Relaxed surfaces of AlCo2Mn2 (I4/mmm)

Miller indices refer to the conventional cell with roughly a = 2.9 Å, c = 14.6 Å. A slab's termination, or an adsorbate's site, needn't be the most stable one. Unless it was free, the lattice is the bulk crystal's, which may come from another functional.

A (001) slab (2 Al, 4 Co and 4 Mn atoms), relaxed in r2SCAN:
10
Lattice="2.9188 0 0 0 2.9188 0 0 0 27.0805" pbc="T T F"
Mn 0 0 7.171
Co 1.459 1.459 8.549
Al 0 0 9.963
Co 1.459 1.459 11.353
Mn 0 0 12.752
Mn 1.459 1.459 14.328
Co 0 0 15.727
Al 1.459 1.459 17.118
Co 0 0 18.531
Mn 1.459 1.459 19.91

A (110) slab (6 Al, 12 Co and 12 Mn atoms), relaxed in r2SCAN:
30
Lattice="4.1277 0 0 -2.0639 7.1928 0 0 0 24.5994" pbc="T T F"
Al 0 0 7.131
Mn 0 2.793 7.14
Mn 2.064 4.4 7.14
Co 2.064 1.349 7.162
Co 0 5.844 7.163
Al 2.064 0 9.239
Co 0 1.409 9.21
Mn 2.064 2.801 9.176
Mn 0 4.392 9.176
Co 2.064 5.784 9.21
Al 0 0 11.275
Co 2.064 1.422 11.269
Mn 0 2.814 11.261
Mn 2.064 4.378 11.261
Co 0 5.771 11.269
Al 2.064 0 13.325
Co 0 1.422 13.331
Mn 2.064 2.814 13.338
Mn 0 4.378 13.339
Co 2.064 5.771 13.331
Al 0 0 15.361
Co 2.064 1.409 15.389
Mn 0 2.801 15.424
Mn 2.064 4.392 15.423
Co 0 5.784 15.389
Co 0 1.349 17.437
Co 2.064 5.844 17.437
Al 2.064 0 17.469
Mn 2.064 2.793 17.459
Mn 0 4.4 17.459

A (105) slab (6 Al, 12 Co and 12 Mn atoms), relaxed in r2SCAN:
30
Lattice="2.9188 0 0 -1.4594 10.246 0 0 0 24.6293" pbc="T T F"
Mn 1.459 10.106 7.131
Mn 1.459 2.116 7.218
Co 0 8.091 7.162
Co 0 4.123 7.3
Al 1.459 6.103 7.252
Co 0 2.017 9.212
Co 0 6.065 9.249
Mn 1.459 8.084 9.176
Al 1.459 4.047 9.314
Mn 0 10.239 9.272
Al 1.459 1.941 11.278
Co 0 3.953 11.297
Mn 1.459 5.99 11.265
Mn 0 8.132 11.322
Co 1.459 10.16 11.295
Co 0 1.871 13.334
Mn 1.459 3.899 13.307
Co 1.459 8.077 13.332
Mn 0 6.04 13.364
Al 0 10.089 13.351
Al 0 7.984 15.315
Mn 1.459 1.791 15.357
Co 1.459 5.966 15.38
Co 1.459 10.014 15.417
Mn 0 3.947 15.453
Co 1.459 7.908 17.329
Al 0 5.928 17.378
Mn 0 9.915 17.411
Mn 0 1.926 17.498
Co 1.459 3.941 17.467
